Relaxed structures: Pm-3m RuAl(100) on R-3m NaInS2(10-14)

13 cells of RuAl(100) on 4 of NaInS2(10-14), with [02-3] along [4-40-1]; the film is strained by +4.0% and +0.3% in the plane and −1.6% along its normal. The learned potential PET-MAD placed the film on the substrate, for up to three pairs of terminations. DFT then relaxed up to 6 Å on each side of the interface, with the rest of the substrate held and the rest of the film rigid, and the same atoms of each slab alone.

The interface (52 Al, 28 In, 28 Na, 52 Ru and 56 S atoms), relaxed in r2SCAN+rVV10:
216
Lattice="7.6152 7.9018 0 -7.6152 7.9018 0 0 0 43.2" pbc="T T F"
S -5.707 6.941 7.145
S -1.899 6.941 7.145
S 1.908 6.941 7.145
S 5.716 6.941 7.145
Na -3.805 4.764 7.306
Na 0.003 4.764 7.306
Na 3.811 4.764 7.306
Na 0.003 12.666 7.306
S -1.905 2.556 7.444
S 1.902 2.556 7.444
S -1.905 10.458 7.444
S 1.902 10.458 7.444
In 0.003 0.693 7.581
In -3.805 8.595 7.581
In 0.003 8.595 7.581
In 3.81 8.595 7.581
S 0 0.837 10.116
In -1.904 2.686 10.094
In 1.904 2.686 10.094
Na -5.711 6.601 10.054
Na -1.904 6.601 10.054
Na 1.904 6.601 10.054
Na 5.711 6.601 10.054
S -3.807 8.739 10.116
S 0 8.739 10.116
S 3.808 8.739 10.116
In -1.904 10.588 10.094
In 1.904 10.588 10.094
S -3.808 4.488 10.185
S 0 4.488 10.185
S 3.808 4.488 10.185
S 0 12.389 10.185
S -1.904 2.686 12.753
S 1.904 2.686 12.753
S -1.904 10.588 12.753
S 1.904 10.588 12.753
Na 0 0.563 12.851
In -3.808 4.514 12.851
In 0 4.514 12.851
In 3.808 4.514 12.851
Na -3.808 8.465 12.851
Na 0 8.465 12.851
Na 3.808 8.465 12.851
In 0 12.416 12.851
S -5.711 6.342 12.95
S -1.904 6.342 12.95
S 1.904 6.342 12.95
S 5.711 6.342 12.95
S -3.808 4.521 15.493
S 0 4.521 15.493
S 3.808 4.521 15.493
S 0 12.422 15.493
Na -1.904 2.398 15.591
Na 1.904 2.398 15.591
In -5.711 6.349 15.591
In -1.904 6.348 15.591
In 1.904 6.348 15.591
In 5.711 6.349 15.591
Na -1.904 10.299 15.591
Na 1.904 10.299 15.591
S 0 0.275 15.69
S -3.808 8.176 15.69
S 0 8.176 15.69
S 3.808 8.176 15.69
S -5.711 6.355 18.233
S -1.904 6.355 18.233
S 1.904 6.355 18.233
S 5.711 6.355 18.233
In 0 0.281 18.331
Na -3.808 4.232 18.331
Na 0 4.232 18.331
Na 3.808 4.232 18.331
In -3.808 8.183 18.331
In 0 8.183 18.331
In 3.808 8.183 18.331
Na 0 12.134 18.331
S -1.904 2.109 18.43
S 1.904 2.109 18.43
S -1.904 10.011 18.43
S 1.904 10.011 18.43
S -7.442 8.002 20.758
Na 2.108 5.908 20.918
S 3.654 8.012 20.919
S -3.75 8.113 20.974
S -0.036 8.099 20.979
In 1.909 2.049 21.088
Na -5.686 5.971 21.061
Na 5.648 6.003 21.079
In -1.873 9.924 21.066
In 1.839 9.885 21.07
Na -1.99 5.857 21.175
In -1.761 2.131 21.306
S 0.255 4.109 21.384
S 3.513 11.777 21.485
S -3.736 11.619 21.678
S -0.118 11.715 21.677
Na -7.383 7.693 23.127
Na 4.071 8.921 23.368
Na 0.463 7.019 23.613
Na -3.748 8.256 23.685
In 0.896 4.106 23.936
In 2.788 11.886 23.955
S 1.544 1.723 24.084
S -5.498 6.361 24.187
S 1.485 9.469 24.196
S -1.326 8.916 24.321
In -3.584 11.608 24.386
In -0.53 12.097 24.361
S -1.766 2.544 24.906
S -2.351 5.641 24.897
S 3.409 6.83 24.907
S 6.435 7.382 25.038
Ru -0.051 1.353 25.961
Ru -0.696 4.392 25.997
Ru 2.342 5.114 25.974
Ru 5.216 5.691 25.977
Ru -1.299 7.415 26.021
Ru -1.792 10.358 25.972
Ru 1.23 10.942 26
Ru 0.555 14.037 25.96
Ru -3.364 3.703 26.081
Ru -4.133 6.595 26.091
Ru 1.855 8.061 26.058
Ru 4.782 8.585 26.084
Ru -4.836 9.872 26.064
Al 1.151 3.17 27.528
Al 0.557 6.224 27.466
Al -5.888 7.989 27.527
Al -3.059 8.586 27.451
Al -0.022 9.227 27.523
Al -3.605 11.658 27.507
Al -0.579 12.221 27.488
Al 2.315 12.791 27.536
Al -1.709 2.544 27.641
Al 3.504 6.785 27.646
Al 6.464 7.396 27.627
Al 2.924 9.822 27.559
Al -2.374 5.528 27.653
Ru -1.214 7.406 28.939
Ru -1.801 10.418 28.909
Ru -0.006 1.311 28.978
Ru -3.542 3.715 29.016
Ru -0.577 4.373 28.991
Ru 2.299 4.965 28.972
Ru 5.26 5.546 28.961
Ru -4.143 6.773 28.977
Ru 1.719 7.995 28.97
Ru 4.676 8.611 29.01
Ru -4.718 9.821 28.969
Ru 1.138 11.018 28.958
Ru 0.569 14.058 28.957
Al 1.155 3.127 30.447
Al -2.361 5.573 30.445
Al 0.554 6.196 30.435
Al 3.494 6.771 30.444
Al 6.434 7.372 30.449
Al -5.886 7.988 30.443
Al -2.956 8.607 30.423
Al -0.04 9.212 30.434
Al 2.887 9.802 30.446
Al -3.537 11.64 30.423
Al -0.613 12.232 30.425
Al 2.304 12.853 30.439
Al -1.758 2.53 30.457
Ru -0.024 1.306 31.899
Ru -3.539 3.738 31.899
Ru -0.61 4.346 31.899
Ru 2.319 4.953 31.899
Ru 5.248 5.561 31.899
Ru -4.125 6.777 31.899
Ru -1.196 7.385 31.899
Ru 1.733 7.993 31.899
Ru 4.662 8.6 31.899
Ru -4.71 9.816 31.899
Ru -1.782 10.424 31.899
Ru 1.147 11.032 31.899
Ru 0.562 14.071 31.899
Al -1.781 2.523 33.316
Al 1.148 3.131 33.316
Al -2.366 5.562 33.316
Al 0.563 6.17 33.316
Al 3.491 6.778 33.316
Al 6.42 7.386 33.316
Al -5.881 7.994 33.316
Al -2.952 8.602 33.316
Al -0.023 9.209 33.316
Al 2.906 9.817 33.316
Al -3.538 11.641 33.316
Al -0.609 12.249 33.316
Al 2.32 12.856 33.316
Ru -0.024 1.306 34.881
Ru -3.539 3.737 34.881
Ru -0.61 4.345 34.881
Ru 2.319 4.953 34.881
Ru 5.248 5.561 34.881
Ru -4.124 6.776 34.881
Ru -1.196 7.384 34.881
Ru 1.733 7.992 34.881
Ru 4.662 8.6 34.881
Ru -4.71 9.815 34.881
Ru -1.781 10.423 34.881
Ru 1.148 11.031 34.881
Ru 0.562 14.07 34.881
Al -1.781 2.525 36.091
Al 1.148 3.132 36.091
Al -2.367 5.564 36.091
Al 0.562 6.172 36.091
Al 3.491 6.779 36.091
Al 6.42 7.387 36.091
Al -5.882 7.995 36.091
Al -2.953 8.603 36.091
Al -0.024 9.211 36.091
Al 2.905 9.819 36.091
Al -3.539 11.642 36.091
Al -0.61 12.25 36.091
Al 2.319 12.858 36.091

The strained slab of Pm-3m RuAl(100) alone (52 Al and 52 Ru atoms), relaxed in r2SCAN+rVV10:
104
Lattice="7.6152 7.9018 0 -7.6152 7.9018 0 0 0 23.04" pbc="T T F"
Ru 2.609 5.245 6.527
Ru -2.023 10.041 6.525
Ru 0.265 1.496 6.555
Ru -3.481 3.692 6.648
Ru -0.926 4.012 6.557
Ru 5.204 5.818 6.612
Ru -3.978 6.987 6.573
Ru -1.355 7.531 6.58
Ru 1.991 7.726 6.585
Ru 4.569 8.273 6.567
Ru -4.617 9.445 6.626
Ru 1.558 11.296 6.559
Ru 0.463 13.792 6.563
Al 1.261 3.218 7.93
Al 0.505 6.075 7.897
Al 0.11 9.203 7.879
Al -0.643 12.087 7.906
Al -1.793 2.281 8.006
Al -2.344 5.587 8.027
Al 6.557 7.436 7.999
Al -5.923 7.816 8.03
Al 2.976 9.702 8.025
Al -3.499 11.597 7.989
Al 2.442 12.982 8.036
Al 3.546 6.744 8.235
Al -2.914 8.515 8.223
Ru -0.604 4.265 9.344
Ru 1.225 11.012 9.332
Ru 0.065 1.299 9.411
Ru -3.484 3.684 9.401
Ru 2.357 4.904 9.402
Ru -1.103 7.345 9.431
Ru 1.73 7.936 9.422
Ru -4.706 9.762 9.408
Ru -1.732 10.374 9.383
Ru -2.276 13.414 9.416
Ru 0.564 13.971 9.426
Ru -4.084 6.739 9.499
Ru 4.718 8.536 9.483
Al -1.727 2.486 10.901
Al 1.184 3.108 10.895
Al -2.301 5.493 10.899
Al 0.597 6.08 10.887
Al 3.526 6.707 10.928
Al 6.489 7.346 10.906
Al -5.861 7.94 10.909
Al -2.894 8.58 10.927
Al 0.03 9.203 10.882
Al 2.932 9.782 10.891
Al -3.491 11.585 10.879
Al -0.558 12.157 10.894
Al 2.359 12.778 10.902
Ru 0.022 1.256 12.337
Ru -3.493 3.687 12.337
Ru -0.564 4.295 12.337
Ru 2.365 4.903 12.337
Ru 5.294 5.511 12.337
Ru -4.079 6.726 12.337
Ru -1.15 7.334 12.337
Ru 1.779 7.942 12.337
Ru 4.708 8.55 12.337
Ru -4.664 9.765 12.337
Ru -1.736 10.373 12.337
Ru 1.193 10.981 12.337
Ru 0.608 14.02 12.337
Al -1.734 2.473 13.753
Al 1.194 3.08 13.753
Al -2.32 5.512 13.753
Al 0.609 6.12 13.753
Al 3.538 6.728 13.753
Al 6.467 7.335 13.753
Al -5.835 7.943 13.753
Al -2.906 8.551 13.753
Al 0.023 9.159 13.753
Al 2.952 9.767 13.753
Al -3.492 11.59 13.753
Al -0.563 12.198 13.753
Al 2.366 12.806 13.753
Ru 0.022 1.255 15.318
Ru -3.493 3.686 15.318
Ru -0.564 4.294 15.318
Ru 2.365 4.902 15.318
Ru 5.294 5.51 15.318
Ru -4.078 6.726 15.318
Ru -1.149 7.333 15.318
Ru 1.78 7.941 15.318
Ru 4.708 8.549 15.318
Ru -4.664 9.765 15.318
Ru -1.735 10.373 15.318
Ru 1.194 10.98 15.318
Ru 0.608 14.02 15.318
Al -1.735 2.474 16.529
Al 1.194 3.082 16.529
Al -2.321 5.513 16.529
Al 0.608 6.121 16.529
Al 3.537 6.729 16.529
Al 6.466 7.337 16.529
Al -5.836 7.945 16.529
Al -2.907 8.552 16.529
Al 0.022 9.16 16.529
Al 2.951 9.768 16.529
Al -3.493 11.591 16.529
Al -0.564 12.199 16.529
Al 2.365 12.807 16.529
